Relaxed structures: P63/mmc NiSb(10-10) on I4/mcm Co2B(101)

3 cells of NiSb(10-10) on 4 of Co2B(101), with [1-210] along [1-1-1]; the film is strained by +4.6% and +1.8% in the plane and −2.5% along its normal. The learned potential PET-MAD placed the film on the substrate, for up to three pairs of terminations. DFT then relaxed up to 6 Å on each side of the interface, with the rest of the substrate held and the rest of the film rigid, and the same atoms of each slab alone.

The interface (28 B, 56 Co, 24 Ni and 24 Sb atoms), relaxed in r2SCAN+rVV10:
132
Lattice="4.0712 0 0 0.3521 15.6727 0 0 0 38.4" pbc="T T F"
Co 2.08 3.618 7.482
Co 3.186 7.536 7.482
Co 4.292 11.454 7.482
Co 1.327 15.372 7.482
B 2.011 1.522 7.744
B 3.117 5.44 7.744
B 4.223 9.358 7.744
B 1.257 13.276 7.744
Co 4.046 2.024 8.006
Co 1.081 5.943 8.006
Co 2.187 9.861 8.006
Co 3.293 13.779 8.006
Co 2.941 0.182 9.088
Co 4.046 4.101 9.088
Co 1.081 8.019 9.088
Co 2.187 11.937 9.088
B 0.905 0.685 9.35
B 2.011 4.603 9.35
B 3.117 8.521 9.35
B 4.223 12.44 9.35
Co 1.942 2.508 9.612
Co 3.047 6.426 9.612
Co 4.153 10.344 9.612
Co 1.188 14.262 9.612
Co 3.94 1.944 10.694
Co 0.974 5.862 10.694
Co 2.08 9.78 10.694
Co 3.186 13.698 10.694
B 0.905 3.766 10.956
B 2.011 7.684 10.956
B 3.117 11.603 10.956
B 4.223 15.521 10.956
Co 1.835 0.351 11.218
Co 2.941 4.269 11.218
Co 4.046 8.187 11.218
Co 1.081 12.105 11.218
Co 1.835 2.427 12.3
Co 2.941 6.345 12.3
Co 4.046 10.263 12.3
Co 1.081 14.181 12.3
B 3.87 2.929 12.562
B 0.905 6.847 12.562
B 2.011 10.766 12.562
B 3.117 14.684 12.562
Co 3.801 0.834 12.824
Co 0.836 4.752 12.824
Co 1.942 8.67 12.824
Co 3.047 12.588 12.824
Co 1.733 0.263 13.9
Co 2.826 4.192 13.895
Co 3.945 8.114 13.917
Co 0.977 12.025 13.917
B 2.765 2.1 14.149
B 3.87 6.021 14.155
B 0.921 9.932 14.161
B 2.027 13.836 14.156
Co 0.728 2.594 14.415
Co 1.833 6.514 14.427
Co 2.951 10.43 14.44
Co 4.054 14.329 14.435
Co 3.696 0.741 15.453
Co 0.685 4.668 15.482
Co 1.849 8.589 15.506
Co 2.942 12.489 15.527
B 1.674 1.258 15.802
B 2.721 5.17 15.805
B 3.869 9.089 15.836
B 0.88 13.008 15.857
Co 2.679 3.075 16.025
Co 3.798 6.994 16.038
Co 0.859 10.913 16.046
Co 1.967 14.794 16.021
B 0.663 0.495 17.128
Co 0.593 2.552 17.123
Co 1.725 6.48 17.087
B 1.655 4.353 17.216
Co 2.871 10.36 17.167
B 2.821 8.295 17.343
B 3.934 12.244 17.294
Co 3.975 14.315 17.279
Co 2.713 0.958 17.614
Co 0.768 8.771 17.624
Co 3.645 4.78 17.654
Co 1.868 12.781 17.693
Ni 3.461 7.111 18.825
Sb 1.438 10.673 19.18
Ni 3.777 12.47 19.278
Sb 1.034 0.403 19.355
Sb 1.411 5.52 19.374
Ni 3.494 9.399 20.054
Ni 3.431 14.747 20.074
Ni 3.196 1.694 20.216
Ni 3.381 4.253 20.217
Sb 1.491 13.345 21.041
Sb 1.44 8.123 21.066
Sb 1.246 2.941 21.211
Sb 3.453 10.645 22.301
Sb 3.218 0.26 22.371
Sb 3.356 5.472 22.43
Ni 1.345 6.823 23.333
Ni 1.462 12.023 23.292
Ni 1.213 1.575 23.408
Ni 1.402 9.424 23.416
Ni 1.512 14.638 23.377
Ni 1.297 4.188 23.47
Sb 3.293 2.892 24.451
Sb 3.41 8.116 24.451
Sb 3.527 13.341 24.451
Sb 1.199 0.28 25.625
Sb 1.316 5.504 25.625
Sb 1.433 10.728 25.625
Ni 3.266 1.573 26.685
Ni 3.321 4.21 26.683
Ni 3.383 6.798 26.685
Ni 3.439 9.434 26.683
Ni 3.501 12.022 26.685
Ni 3.556 14.658 26.683
Sb 1.258 2.891 27.675
Sb 1.375 8.116 27.675
Sb 1.492 13.34 27.675
Sb 3.236 0.279 29.035
Sb 3.353 5.503 29.035
Sb 3.471 10.727 29.035
Ni 1.216 1.622 29.857
Ni 1.303 4.16 29.858
Ni 1.334 6.846 29.857
Ni 1.42 9.384 29.858
Ni 1.451 12.07 29.857
Ni 1.537 14.608 29.858
Sb 3.295 2.89 30.936
Sb 3.412 8.114 30.936
Sb 3.53 13.338 30.936

The strained slab of P63/mmc NiSb(10-10) alone (24 Ni and 24 Sb atoms), relaxed in r2SCAN+rVV10:
48
Lattice="4.0712 0 0 0.3521 15.6727 0 0 0 25.6" pbc="T T F"
Sb 1.235 0.293 6.865
Sb 1.352 5.517 6.865
Sb 1.47 10.741 6.865
Ni 3.311 1.561 7.976
Ni 3.347 4.248 7.977
Ni 3.428 6.785 7.976
Ni 3.465 9.472 7.977
Ni 3.546 12.01 7.976
Ni 3.582 14.697 7.977
Sb 1.293 2.905 8.782
Sb 1.411 8.129 8.782
Sb 1.528 13.353 8.782
Sb 3.271 0.293 10.161
Sb 3.388 5.517 10.161
Sb 3.505 10.742 10.161
Ni 1.268 1.615 11.16
Ni 1.32 4.195 11.159
Ni 1.385 6.84 11.16
Ni 1.437 9.419 11.159
Ni 1.502 12.064 11.16
Ni 1.555 14.644 11.159
Sb 3.329 2.906 12.212
Sb 3.447 8.13 12.212
Sb 3.564 13.354 12.212
Sb 1.235 0.293 13.386
Sb 1.353 5.517 13.386
Sb 1.47 10.742 13.386
Ni 3.302 1.587 14.446
Ni 3.358 4.223 14.444
Ni 3.42 6.811 14.446
Ni 3.475 9.447 14.444
Ni 3.537 12.035 14.446
Ni 3.593 14.672 14.444
Sb 1.294 2.905 15.436
Sb 1.412 8.129 15.436
Sb 1.529 13.353 15.436
Sb 3.273 0.292 16.796
Sb 3.39 5.517 16.796
Sb 3.507 10.741 16.796
Ni 1.253 1.635 17.618
Ni 1.339 4.173 17.619
Ni 1.37 6.859 17.618
Ni 1.457 9.397 17.619
Ni 1.488 12.084 17.618
Ni 1.574 14.621 17.619
Sb 3.331 2.903 18.697
Sb 3.449 8.127 18.697
Sb 3.566 13.351 18.697
